Relaxed surfaces of Y2Co3Ru3B4 (P6/mmm)

Miller indices refer to the conventional cell with roughly a = 5.3 Å, c = 6.0 Å. A slab's termination, or an adsorbate's site, needn't be the most stable one. Unless it was free, the lattice is the bulk crystal's, which may come from another functional.

A (0001) slab (16 B, 12 Co, 12 Ru and 8 Y atoms), relaxed in RPBE:
48
Lattice="5.3798 0 0 0 9.3181 0 0 0 27.1391" pbc="T T F"
Ru 0 4.55 7.928
Ru 1.397 7.012 7.947
Ru 3.982 7.012 7.947
Y 2.69 4.366 8.733
Y 0 0.092 8.817
B 0 3.087 9.235
B 2.69 8.005 9.21
B 0 6.161 9.267
B 2.69 1.51 9.634
Co 1.297 2.335 10.646
Co 4.083 2.335 10.646
Co 0 4.637 10.641
Co 1.336 7.037 10.617
Co 4.044 7.037 10.617
Co 2.69 9.28 10.716
B 2.69 1.56 12.005
Y 2.69 4.727 11.974
B 0 6.214 11.967
B 2.69 7.709 12.029
Y 0 9.316 12.031
B 0 3.121 12.055
Ru 2.69 0.013 13.579
Ru 1.361 2.351 13.573
Ru 4.019 2.351 13.573
Ru 0 4.672 13.561
Ru 1.329 7.01 13.566
Ru 4.051 7.01 13.566
B 0 3.05 15.11
Y 2.69 4.657 15.108
B 0 6.219 15.134
B 2.69 7.78 15.084
Y 0 0.068 15.165
B 2.69 1.555 15.172
Co 0 4.621 16.423
Co 1.354 2.378 16.522
Co 4.025 2.378 16.522
Co 1.393 6.994 16.493
Co 3.986 6.994 16.493
Co 2.69 9.296 16.498
B 0 6.169 17.505
B 2.69 1.502 17.872
B 0 3.346 17.929
B 2.69 7.746 17.904
Y 2.69 4.751 18.322
Y 0 9.025 18.406
Ru 1.292 2.353 19.193
Ru 4.087 2.353 19.193
Ru 2.69 9.209 19.211

A (0001) slab with H added as an adsorbate (16 B, 12 Co, 1 H, 12 Ru and 8 Y atoms), relaxed in RPBE with the first 33 atoms held:
49
Lattice="5.3798 0 0 0 9.3181 0 0 0 27.1391" pbc="T T F"
Ru 0 4.55 6.678
Ru 1.397 7.012 6.697
Ru 3.982 7.012 6.697
Y 2.69 4.366 7.483
Y 0 0.092 7.567
B 0 3.087 7.985
B 0 6.161 8.017
B 2.69 8.005 7.96
B 2.69 1.51 8.384
Co 1.297 2.335 9.396
Co 4.083 2.335 9.396
Co 0 4.637 9.391
Co 1.336 7.037 9.367
Co 4.044 7.037 9.367
Co 2.69 9.28 9.466
Y 2.69 4.727 10.724
B 0 6.214 10.717
B 2.69 1.56 10.755
B 0 3.121 10.805
B 2.69 7.709 10.779
Y 0 9.316 10.781
Ru 2.69 0.013 12.329
Ru 1.361 2.351 12.323
Ru 4.019 2.351 12.323
Ru 0 4.672 12.311
Ru 1.329 7.01 12.316
Ru 4.051 7.01 12.316
B 2.69 7.78 13.834
Y 0 0.068 13.915
B 2.69 1.555 13.922
B 0 3.05 13.86
Y 2.69 4.657 13.858
B 0 6.219 13.884
Co 5.379 4.672 15.178
Co 4.028 6.947 15.222
Co 1.349 6.952 15.212
Co 2.693 9.278 15.227
Co 1.354 2.397 15.257
Co 4.026 2.397 15.257
B 2.691 1.485 16.579
B 0.012 6.126 16.559
B 2.677 7.691 16.594
B 0.002 3.419 16.671
Y 2.673 4.835 17.1
Y 5.372 8.79 17.239
H 0.027 6.213 17.814
Ru 1.286 2.335 17.892
Ru 4.088 2.346 17.89
Ru 2.684 9.19 17.894

A (0001) slab with H added as an adsorbate (16 B, 12 Co, 1 H, 12 Ru and 8 Y atoms), relaxed in RPBE with the first 33 atoms held:
49
Lattice="5.3798 0 0 0 9.3181 0 0 0 27.1391" pbc="T T F"
Ru 0 4.55 6.678
Ru 1.397 7.012 6.697
Ru 3.982 7.012 6.697
Y 2.69 4.366 7.483
Y 0 0.092 7.567
B 0 3.087 7.985
B 0 6.161 8.017
B 2.69 8.005 7.96
B 2.69 1.51 8.384
Co 1.297 2.335 9.396
Co 4.083 2.335 9.396
Co 0 4.637 9.391
Co 1.336 7.037 9.367
Co 4.044 7.037 9.367
Co 2.69 9.28 9.466
Y 2.69 4.727 10.724
B 0 6.214 10.717
B 2.69 1.56 10.755
B 0 3.121 10.805
B 2.69 7.709 10.779
Y 0 9.316 10.781
Ru 2.69 0.013 12.329
Ru 1.361 2.351 12.323
Ru 4.019 2.351 12.323
Ru 0 4.672 12.311
Ru 1.329 7.01 12.316
Ru 4.051 7.01 12.316
B 2.69 7.78 13.834
Y 0 0.068 13.915
B 2.69 1.555 13.922
B 0 3.05 13.86
Y 2.69 4.657 13.858
B 0 6.219 13.884
Co 0 4.621 15.166
Co 1.396 6.982 15.239
Co 3.983 6.982 15.239
Co 1.351 2.373 15.268
Co 4.03 2.373 15.268
Co 2.69 9.291 15.254
B 0 6.162 16.258
B 2.691 1.512 16.628
B 0 3.372 16.672
B 2.69 7.738 16.664
Y 2.691 4.775 17.076
Y 5.379 8.93 17.186
Ru 1.266 2.334 17.935
Ru 4.114 2.334 17.937
Ru 2.69 9.21 17.957
H 2.69 2.972 18.914
